Relaxed structures from a DFT study of a Si dangling bond (backed by two C and one N) near the interface of nitrided SiO2 on 4H-SiC(11-20)

They can include metastable forms and reference structures, such as a clean host or a free molecule. Learned potentials proposed many of the starting structures, and made any amorphous part.

A reaction's end (C68H5N12O60Si107, charge +1), relaxed in r2SCAN:
252
Lattice="10.6618 0 0 0 10.0772 0 0.2082 1.0451 27.3764" pbc="T T T"
Si 2.631 0.167 0.595
C 2.717 2.132 0.557
Si 0.946 2.867 0.643
Si 8.013 0.411 0.716
Si 6.189 7.826 0.72
C 6.3 9.701 0.698
Si 6.249 2.855 0.793
N 0.87 4.644 0.846
Si 4.582 5.293 0.772
Si 9.977 5.396 0.799
Si 0.941 7.843 0.763
N 0.996 9.602 0.844
N 7.862 2.185 0.876
N 6.216 4.612 0.888
N 4.618 7.044 0.903
N 9.996 7.122 0.872
C 0.036 2.128 2.132
C 8.919 4.663 2.138
C 3.612 9.662 2.124
C 8.956 9.707 2.147
Si 0.073 0.236 2.174
Si 5.37 0.265 2.204
C 5.343 2.148 2.247
Si 3.576 2.745 2.205
Si 8.906 2.768 2.192
C 3.583 4.643 2.215
Si 1.828 5.278 2.215
Si 7.145 5.292 2.211
C 1.865 7.156 2.215
C 7.196 7.176 2.153
Si 3.64 7.758 2.21
Si 8.963 7.808 2.184
Si 2.715 0.221 3.716
Si 8.061 0.247 3.74
C 2.69 2.121 3.725
C 8.055 2.15 3.748
Si 0.916 2.752 3.731
C 0.931 4.647 3.745
C 9.824 7.189 3.74
Si 6.288 7.803 3.743
C 0.933 9.69 3.737
C 6.279 9.694 3.728
Si 6.262 2.769 3.772
C 6.278 4.663 3.76
Si 4.488 5.278 3.769
Si 9.822 5.289 3.752
C 4.509 7.178 3.764
Si 0.953 7.799 3.759
Si 0.056 0.242 5.288
Si 5.388 0.242 5.28
C 0.045 2.136 5.274
C 5.376 2.137 5.29
Si 3.595 2.754 5.283
Si 8.934 2.762 5.296
C 3.599 4.643 5.29
C 8.932 4.652 5.276
Si 1.824 5.277 5.294
Si 7.157 5.288 5.299
C 1.835 7.173 5.286
C 7.169 7.181 5.276
Si 3.614 7.8 5.296
Si 8.943 7.805 5.29
C 3.608 9.689 5.264
C 8.94 9.692 5.275
C 2.712 2.136 6.821
C 8.043 2.14 6.827
Si 0.936 2.759 6.824
Si 6.265 2.764 6.831
C 0.937 4.648 6.823
C 6.269 4.653 6.827
Si 4.492 5.28 6.833
Si 9.826 5.284 6.827
C 4.498 7.176 6.828
C 9.831 7.177 6.818
Si 0.945 7.8 6.827
Si 6.274 7.803 6.821
C 0.942 9.688 6.825
C 6.272 9.69 6.813
Si 2.717 10.32 6.821
Si 8.05 10.322 6.824
C 7.167 7.178 8.347
C 5.377 2.14 8.356
C 10.71 2.136 8.359
Si 3.601 2.762 8.371
Si 8.933 2.76 8.373
C 8.934 4.649 8.358
C 3.602 4.651 8.363
Si 1.826 5.281 8.365
Si 7.16 5.285 8.366
C 1.835 7.175 8.353
Si 3.61 7.802 8.37
Si 8.942 7.801 8.36
C 3.606 9.691 8.359
C 8.94 9.689 8.358
Si 5.383 10.323 8.355
Si 10.716 10.319 8.376
C 2.709 2.138 9.913
C 8.04 2.138 9.91
Si 0.93 2.756 9.908
Si 6.263 2.766 9.896
C 0.935 4.645 9.897
C 6.27 4.654 9.898
Si 4.495 5.284 9.902
Si 9.821 5.277 9.904
C 4.506 7.181 9.904
C 9.836 7.173 9.888
Si 0.952 7.797 9.895
Si 6.283 7.804 9.889
C 0.944 9.687 9.922
C 6.276 9.691 9.881
Si 2.72 10.319 9.913
Si 8.053 10.321 9.904
C 10.702 2.131 11.442
C 5.38 2.15 11.424
C 8.922 4.643 11.445
C 3.616 4.659 11.436
Si 1.831 5.27 11.432
Si 7.149 5.289 11.44
C 1.847 7.177 11.415
C 7.176 7.185 11.416
Si 8.963 7.802 11.428
C 8.938 9.694 11.442
Si 5.396 10.326 11.417
Si 8.918 2.749 11.466
Si 3.591 2.768 11.46
Si 3.628 7.802 11.452
C 3.609 9.699 11.456
Si 10.716 10.311 11.478
C 2.665 2.147 13.04
C 8.018 2.128 13.041
Si 0.889 2.724 13.013
Si 6.25 2.774 12.983
C 0.929 4.628 12.976
C 6.264 4.663 13.016
Si 4.48 5.293 13
Si 9.843 5.285 12.959
C 4.551 7.175 13.016
C 9.886 7.173 12.958
Si 0.994 7.791 12.975
Si 6.317 7.8 12.978
C 6.291 9.695 12.954
Si 2.704 10.34 13.008
Si 8.068 10.301 13.013
C 0.95 9.679 13.077
N 2.012 7.108 14.24
N 10.573 2.006 14.325
N 5.223 2.145 14.258
N 3.491 4.628 14.314
N 7.321 7.141 14.276
N 9.009 9.581 14.349
Si 1.881 5.373 14.412
Si 8.934 7.819 14.439
Si 5.345 10.459 14.374
Si 8.989 2.767 14.539
Si 3.642 2.876 14.472
C 8.996 4.67 14.544
Si 7.24 5.382 14.465
Si 3.587 7.824 14.482
C 3.649 9.689 14.484
Si 10.598 10.331 14.563
H 3.138 10.046 15.39
O 6.348 10.119 15.584
O 0.917 5.154 15.73
O 9.642 7.111 15.75
H 8.409 2.273 15.807
O 6.46 4.928 15.807
Si 9.978 5.5 15.912
O 4.181 7.321 15.91
O 3.145 2.521 16.001
O 0.446 9.894 16.077
O 4.156 4.683 17.132
Si 5.74 5.049 17.229
Si 6.399 10.014 17.164
Si 3.338 3.32 17.416
O 9.538 5.045 17.405
Si 4.642 7.594 17.431
O 5.143 9.117 17.633
O 7.783 9.334 17.582
Si 0.537 9.971 17.707
O 6.421 1.406 17.788
O 5.844 6.564 17.77
O 0.384 1.443 18.12
O 1.902 3.578 18.086
O 6.411 3.999 18.253
O 1.965 9.444 18.262
O 4.224 2.502 18.513
O 3.43 7.336 18.471
O 10.093 9.138 18.57
Si 5.833 2.566 18.715
Si 0.945 2.655 19.006
Si 9.873 5.01 18.981
Si 8.538 9.28 18.999
O 0.427 6.042 19.313
Si 2.748 8.515 19.335
O 10.327 3.533 19.456
O 7.902 8.021 19.791
O 8.614 5.476 19.903
O 8.277 10.583 19.942
O 3.941 9.322 20.067
O 6.314 2.333 20.228
O 1.815 2.141 20.268
O 1.78 7.919 20.497
Si 0.664 6.789 20.729
Si 8.435 6.853 20.75
Si 7.217 1.202 20.952
O 9.898 7.371 21.255
Si 4.57 9.787 21.471
O 6.156 10.15 21.463
Si 2.354 1.826 21.737
O 3.753 1.043 21.857
O 1.063 5.716 21.895
O 7.455 6.619 22.016
O 8.076 1.957 22.117
O 1.178 0.966 22.467
O 4.318 8.591 22.536
O 2.636 3.165 22.618
O 9.664 4.162 22.649
O 6.985 4.197 22.926
Si 8.327 3.277 23.018
Si 0.21 5.151 23.142
Si 6.809 5.775 23.239
O 5.295 6.3 23.551
Si 4.942 7.883 23.834
O 10.249 6.382 24.001
O 6.412 8.505 24.065
Si 1.028 10.835 24.059
Si 2.319 3.377 24.186
O 1.195 4.525 24.248
O 10.135 10.715 24.43
O 1.905 9.573 24.519
O 8.598 2.807 24.561
O 7.7 5.961 24.62
O 1.653 2.047 24.82
Si 9.069 6.698 24.991
O 7.562 10.536 25.006
O 3.602 3.745 25.082
O 4.019 8.224 25.134
O 8.893 8.272 25.086
Si 8.903 1.345 25.179
Si 7.416 8.957 25.211
Si 2.853 9.169 25.762
Si 4.038 3.996 26.612
O 9.4 6.018 26.587
O 6.916 8.404 26.633
O 3.39 10.486 26.611
H 8.913 5.171 26.683
O 9.169 1.333 26.768
O 5.593 3.481 26.83
H 0.394 3.63 26.783
O 4.109 5.625 26.839
O 1.884 8.36 26.785
H 5.961 11.09 27.188

A reaction's end (C68H5N12O60Si107, charge +1), relaxed in r2SCAN:
252
Lattice="10.6618 0 0 0 10.0772 0 0.2082 1.0451 27.3764" pbc="T T T"
Si 2.645 0.143 0.599
C 2.729 2.111 0.555
Si 0.95 2.768 0.623
Si 8.014 0.404 0.716
Si 9.851 5.431 0.672
Si 6.199 7.821 0.707
C 6.301 9.694 0.698
Si 6.264 2.857 0.777
N 0.906 4.663 0.774
Si 4.59 5.292 0.777
Si 0.927 7.849 0.776
N 1.002 9.603 0.848
N 7.851 2.159 0.9
N 6.209 4.611 0.889
N 4.622 7.04 0.905
N 9.995 7.149 0.901
C 0.037 2.138 2.124
C 8.939 4.669 2.115
C 3.62 9.66 2.13
Si 0.071 0.233 2.176
Si 5.379 0.266 2.2
C 5.347 2.151 2.239
Si 3.585 2.74 2.208
Si 8.898 2.775 2.172
C 3.587 4.643 2.221
Si 7.153 5.294 2.198
C 1.873 7.163 2.223
C 7.201 7.178 2.154
Si 3.654 7.76 2.213
Si 8.966 7.818 2.197
C 8.958 9.713 2.155
Si 1.86 5.303 2.268
Si 2.721 0.221 3.718
Si 8.066 0.255 3.741
C 2.693 2.121 3.724
C 8.064 2.159 3.745
Si 0.921 2.749 3.729
C 0.923 4.644 3.726
Si 9.813 5.298 3.733
C 9.827 7.194 3.749
Si 6.296 7.806 3.741
C 0.936 9.696 3.738
C 6.285 9.698 3.727
Si 6.269 2.77 3.765
C 6.289 4.665 3.755
Si 4.503 5.281 3.774
C 4.516 7.179 3.767
Si 0.952 7.806 3.767
Si 0.057 0.245 5.291
Si 5.393 0.244 5.279
C 0.048 2.14 5.269
C 5.381 2.14 5.285
Si 3.6 2.755 5.283
Si 8.936 2.768 5.293
C 3.603 4.645 5.287
C 8.939 4.658 5.268
Si 1.828 5.281 5.292
Si 7.163 5.291 5.297
C 1.838 7.176 5.286
C 7.173 7.184 5.276
Si 3.62 7.803 5.298
Si 8.945 7.809 5.296
C 3.612 9.691 5.264
C 8.943 9.697 5.277
C 2.715 2.138 6.819
C 8.047 2.144 6.825
Si 0.94 2.761 6.823
Si 6.269 2.767 6.829
C 0.939 4.65 6.815
C 6.273 4.656 6.824
Si 4.495 5.283 6.834
Si 9.828 5.288 6.823
C 4.502 7.179 6.828
C 9.834 7.181 6.821
Si 0.948 7.803 6.83
Si 6.278 7.806 6.822
C 0.946 9.692 6.825
C 6.275 9.694 6.812
Si 2.721 10.322 6.822
Si 8.053 10.326 6.826
C 7.169 7.181 8.347
C 5.38 2.143 8.354
C 10.713 2.139 8.356
Si 3.604 2.764 8.371
Si 8.936 2.764 8.373
C 3.605 4.653 8.361
C 8.938 4.652 8.355
Si 1.83 5.283 8.364
Si 7.163 5.288 8.366
C 1.838 7.178 8.353
Si 3.613 7.804 8.372
Si 8.945 7.804 8.363
C 3.609 9.694 8.359
C 8.943 9.693 8.358
Si 5.387 10.326 8.356
Si 10.719 10.322 8.377
C 2.712 2.14 9.912
C 8.043 2.141 9.908
Si 0.932 2.758 9.908
Si 6.266 2.768 9.896
C 0.937 4.647 9.893
C 6.273 4.657 9.897
Si 4.498 5.286 9.902
Si 9.823 5.28 9.904
C 4.509 7.183 9.903
C 9.838 7.175 9.889
Si 0.954 7.799 9.897
Si 6.285 7.806 9.891
C 0.947 9.689 9.921
C 6.278 9.694 9.88
Si 2.723 10.321 9.915
Si 8.056 10.324 9.905
C 10.704 2.133 11.44
C 5.382 2.152 11.423
C 8.924 4.645 11.445
C 3.618 4.661 11.435
Si 1.833 5.272 11.432
Si 7.151 5.291 11.441
C 1.849 7.179 11.414
C 7.178 7.187 11.416
Si 8.964 7.804 11.43
C 8.941 9.696 11.441
Si 5.399 10.328 11.418
Si 3.593 2.769 11.461
Si 8.92 2.751 11.466
Si 3.63 7.804 11.454
C 3.612 9.701 11.456
Si 10.718 10.313 11.48
C 2.667 2.149 13.039
C 8.02 2.131 13.04
Si 0.891 2.726 13.014
Si 6.251 2.776 12.984
C 0.931 4.63 12.975
C 6.266 4.665 13.016
Si 4.481 5.294 13.001
Si 9.844 5.288 12.961
C 4.553 7.177 13.015
C 9.888 7.175 12.958
Si 0.995 7.793 12.976
Si 6.319 7.802 12.979
C 6.293 9.697 12.953
Si 2.706 10.341 13.009
Si 8.07 10.303 13.015
C 0.951 9.681 13.076
N 2.014 7.109 14.238
N 10.575 2.007 14.324
N 5.224 2.146 14.257
N 3.492 4.63 14.312
N 7.323 7.142 14.275
N 9.011 9.583 14.348
Si 1.882 5.375 14.414
Si 8.935 7.821 14.441
Si 5.348 10.46 14.376
Si 8.992 2.769 14.541
Si 3.643 2.877 14.474
C 8.998 4.672 14.545
Si 7.24 5.382 14.469
Si 3.589 7.825 14.483
C 3.65 9.691 14.484
Si 10.6 10.332 14.566
H 3.14 10.046 15.39
O 6.351 10.117 15.584
O 0.917 5.155 15.73
O 9.644 7.113 15.749
H 8.409 2.272 15.806
O 6.459 4.926 15.808
Si 9.978 5.502 15.918
O 4.184 7.317 15.906
O 3.143 2.522 15.999
O 0.447 9.889 16.076
O 4.155 4.678 17.131
Si 5.738 5.044 17.232
Si 6.397 10.011 17.166
Si 3.335 3.318 17.419
O 9.534 5.051 17.409
Si 4.64 7.591 17.43
O 5.137 9.115 17.626
O 7.777 9.328 17.586
Si 0.534 9.966 17.711
O 6.417 1.405 17.783
O 5.843 6.561 17.768
O 0.383 1.439 18.111
O 1.899 3.572 18.088
O 6.408 3.994 18.254
O 1.958 9.435 18.266
O 4.22 2.497 18.513
O 3.426 7.329 18.464
O 10.085 9.136 18.569
Si 5.829 2.56 18.718
Si 0.936 2.651 19.006
Si 9.867 5.011 18.988
Si 8.531 9.274 19.006
O 0.43 6.032 19.316
Si 2.744 8.503 19.337
O 10.315 3.526 19.447
O 7.895 8.015 19.794
O 8.614 5.477 19.914
O 8.269 10.578 19.945
O 3.94 9.31 20.064
O 6.305 2.32 20.23
O 1.798 2.129 20.27
O 1.785 7.903 20.5
Si 0.663 6.778 20.736
Si 8.434 6.856 20.765
Si 7.207 1.192 20.959
O 9.902 7.382 21.242
Si 4.561 9.777 21.472
O 6.148 10.135 21.464
Si 2.347 1.815 21.736
O 3.751 1.041 21.846
O 1.05 5.7 21.898
O 7.462 6.629 22.032
O 8.057 1.946 22.126
O 1.186 0.944 22.475
O 4.289 8.588 22.542
O 2.625 3.157 22.614
O 9.686 4.106 22.645
O 7.001 4.21 22.93
Si 8.325 3.268 23.026
Si 0.187 5.144 23.149
Si 6.833 5.787 23.273
O 5.298 6.297 23.55
Si 4.927 7.87 23.83
O 10.191 6.359 23.969
O 6.369 8.534 24.075
Si 1.016 10.829 24.066
Si 2.308 3.376 24.179
O 1.198 4.534 24.257
O 10.127 10.721 24.433
O 8.578 2.793 24.568
O 1.871 9.558 24.552
O 7.682 5.978 24.658
O 1.657 2.04 24.822
O 8.88 8.262 25.03
O 7.552 10.527 25.03
O 3.593 3.742 25.081
Si 9.086 6.664 25.075
O 3.983 8.178 25.134
Si 8.889 1.338 25.185
Si 7.424 8.937 25.194
Si 2.837 9.135 25.767
Si 4.044 3.983 26.603
O 9.544 6.135 26.555
O 6.925 8.392 26.631
O 3.384 10.445 26.624
H 0.412 3.609 26.748
O 9.176 1.327 26.776
O 5.596 3.488 26.821
O 1.881 8.314 26.813
O 4.062 5.615 26.866
H 5.971 11.083 27.181
H 1.622 6.06 27.325

A reaction's end (C68H5N12O60Si107, charge +1), relaxed in r2SCAN:
252
Lattice="10.6618 0 0 0 10.0772 0 0.2082 1.0451 27.3764" pbc="T T T"
C 2.705 2.13 0.531
Si 2.63 0.145 0.594
Si 8.015 0.407 0.717
Si 9.921 5.39 0.682
Si 6.196 7.819 0.708
C 6.304 9.695 0.691
Si 1.059 2.923 0.835
Si 6.261 2.864 0.774
N 0.872 4.628 0.841
Si 4.586 5.299 0.77
Si 0.93 7.835 0.758
N 0.996 9.601 0.84
N 7.849 2.163 0.9
N 6.206 4.613 0.891
N 4.618 7.046 0.905
N 10.004 7.129 0.893
C 0.024 2.119 2.111
C 8.927 4.672 2.123
C 3.614 9.667 2.122
C 8.958 9.705 2.149
Si 0.072 0.216 2.171
Si 5.376 0.264 2.195
C 5.344 2.15 2.234
Si 3.596 2.761 2.225
Si 8.883 2.79 2.18
C 3.58 4.65 2.215
Si 1.829 5.296 2.221
Si 7.153 5.293 2.199
C 1.868 7.163 2.214
C 7.199 7.177 2.151
Si 3.645 7.759 2.209
Si 8.972 7.801 2.182
Si 2.718 0.221 3.715
Si 8.063 0.25 3.737
C 2.69 2.124 3.724
C 8.059 2.155 3.746
C 0.929 4.653 3.741
Si 9.812 5.293 3.734
C 9.825 7.191 3.746
Si 6.294 7.805 3.737
C 0.935 9.693 3.736
C 6.281 9.698 3.723
Si 0.924 2.765 3.752
Si 6.265 2.774 3.767
C 6.28 4.666 3.756
Si 4.493 5.285 3.77
C 4.511 7.183 3.764
Si 0.951 7.799 3.76
Si 0.054 0.241 5.288
Si 5.391 0.244 5.276
C 0.042 2.137 5.271
C 5.378 2.14 5.285
Si 3.599 2.759 5.287
Si 8.929 2.769 5.295
C 3.599 4.648 5.288
C 8.934 4.657 5.272
Si 1.824 5.283 5.295
Si 7.158 5.291 5.296
C 1.836 7.178 5.285
C 7.17 7.184 5.274
Si 3.616 7.803 5.296
Si 8.943 7.806 5.291
C 3.61 9.693 5.262
C 8.94 9.695 5.274
C 2.712 2.139 6.819
C 8.044 2.143 6.826
Si 0.937 2.764 6.826
Si 6.266 2.768 6.83
C 0.936 4.651 6.821
C 6.27 4.656 6.825
Si 4.493 5.284 6.833
Si 9.825 5.287 6.824
C 4.499 7.18 6.827
C 9.831 7.18 6.819
Si 0.945 7.803 6.828
Si 6.276 7.806 6.819
C 0.943 9.692 6.824
C 6.273 9.694 6.81
Si 2.718 10.322 6.82
Si 8.05 10.325 6.824
C 7.167 7.181 8.346
C 5.377 2.143 8.354
C 10.71 2.138 8.356
Si 3.601 2.765 8.372
Si 8.933 2.764 8.373
C 3.602 4.653 8.361
C 8.935 4.652 8.357
Si 1.826 5.284 8.366
Si 7.16 5.288 8.366
C 1.835 7.178 8.352
Si 3.611 7.805 8.371
Si 8.942 7.803 8.361
C 3.606 9.694 8.357
C 8.94 9.692 8.357
Si 5.384 10.326 8.355
Si 10.716 10.322 8.376
C 2.709 2.14 9.912
C 8.041 2.141 9.909
Si 0.93 2.759 9.908
Si 6.263 2.768 9.896
C 0.935 4.648 9.896
C 6.27 4.657 9.897
Si 4.495 5.287 9.902
Si 9.82 5.28 9.905
C 4.506 7.183 9.903
C 9.836 7.175 9.888
Si 0.952 7.799 9.896
Si 6.283 7.806 9.89
C 0.944 9.689 9.92
C 6.276 9.694 9.88
Si 2.72 10.321 9.914
Si 8.053 10.323 9.904
C 10.702 2.133 11.441
C 5.38 2.152 11.423
C 8.921 4.645 11.446
C 3.616 4.661 11.435
Si 1.83 5.272 11.433
Si 7.148 5.291 11.441
C 1.847 7.179 11.414
C 7.175 7.187 11.415
Si 8.962 7.804 11.429
C 8.938 9.696 11.441
Si 5.396 10.328 11.417
Si 3.591 2.77 11.461
Si 8.918 2.751 11.467
Si 3.628 7.804 11.453
C 3.609 9.7 11.455
Si 10.716 10.313 11.479
C 2.665 2.149 13.04
C 8.018 2.13 13.041
Si 0.889 2.725 13.014
Si 6.25 2.775 12.983
C 0.929 4.629 12.977
C 6.264 4.665 13.015
Si 4.479 5.294 13.001
Si 9.842 5.287 12.962
C 4.55 7.177 13.016
C 9.886 7.175 12.957
Si 0.993 7.792 12.975
Si 6.316 7.802 12.979
C 6.291 9.697 12.953
Si 2.704 10.341 13.009
Si 8.068 10.303 13.014
C 0.949 9.681 13.076
N 2.011 7.109 14.238
N 10.573 2.007 14.325
N 5.223 2.146 14.257
N 3.49 4.629 14.313
N 7.321 7.142 14.275
N 9.008 9.583 14.348
Si 1.88 5.374 14.414
Si 8.934 7.821 14.44
Si 5.346 10.459 14.376
Si 8.99 2.769 14.541
Si 3.642 2.877 14.473
C 8.996 4.672 14.547
Si 7.239 5.382 14.467
Si 3.586 7.825 14.484
C 3.648 9.691 14.484
Si 10.598 10.331 14.565
H 3.138 10.047 15.39
O 6.349 10.117 15.585
O 0.917 5.156 15.73
O 9.642 7.113 15.749
H 8.408 2.272 15.807
O 6.455 4.927 15.806
Si 9.977 5.502 15.919
O 4.177 7.319 15.909
O 3.144 2.521 15.999
O 0.444 9.888 16.076
O 4.153 4.681 17.132
Si 5.737 5.047 17.23
Si 6.394 10.011 17.167
Si 3.335 3.318 17.418
O 9.539 5.055 17.413
Si 4.638 7.592 17.432
O 5.132 9.118 17.627
O 7.77 9.321 17.591
Si 0.531 9.961 17.71
O 6.418 1.405 17.784
O 5.843 6.564 17.766
O 0.383 1.435 18.113
O 1.897 3.571 18.084
O 6.409 3.997 18.251
O 1.955 9.429 18.264
O 4.222 2.5 18.512
O 3.43 7.329 18.473
O 10.082 9.133 18.569
Si 5.831 2.563 18.715
Si 0.937 2.649 19.002
Si 9.872 5.009 18.991
Si 8.529 9.27 19.008
O 0.439 6.024 19.327
Si 2.744 8.505 19.34
O 10.316 3.523 19.447
O 7.898 8.014 19.806
O 8.618 5.476 19.916
O 8.267 10.578 19.943
O 3.933 9.322 20.066
O 6.309 2.329 20.228
O 1.807 2.13 20.264
O 1.788 7.903 20.506
Si 0.67 6.774 20.745
Si 8.439 6.852 20.772
Si 7.208 1.197 20.956
O 9.908 7.376 21.25
Si 4.559 9.779 21.475
O 6.143 10.146 21.462
Si 2.342 1.819 21.734
O 3.738 1.034 21.864
O 1.062 5.704 21.913
O 7.472 6.618 22.041
O 8.061 1.947 22.123
O 1.166 0.968 22.473
O 4.308 8.58 22.537
O 2.621 3.165 22.61
O 9.688 4.112 22.641
O 7.007 4.206 22.947
Si 8.333 3.267 23.023
Si 0.186 5.149 23.156
Si 6.844 5.785 23.289
O 5.311 6.298 23.564
Si 4.95 7.877 23.832
O 10.191 6.358 23.98
O 6.404 8.529 24.056
Si 1.026 10.829 24.063
Si 2.311 3.377 24.174
O 1.182 4.52 24.275
O 1.922 9.58 24.518
O 10.143 10.693 24.454
O 8.607 2.78 24.56
O 7.694 5.972 24.674
O 1.643 2.052 24.827
O 3.596 3.744 25.072
Si 9.099 6.649 25.107
O 4.023 8.213 25.137
O 8.895 8.249 25.073
O 7.567 10.515 25.051
Si 8.901 1.325 25.185
Si 7.435 8.921 25.203
Si 2.86 9.159 25.759
H 0.342 3.927 26.398
Si 4.049 4.013 26.588
O 9.559 6.088 26.571
O 6.903 8.383 26.627
O 3.394 10.483 26.612
O 9.196 1.368 26.778
H 10.722 3.319 26.781
O 5.586 3.48 26.824
O 4.1 5.632 26.84
O 1.891 8.359 26.789
H 5.972 11.083 27.175
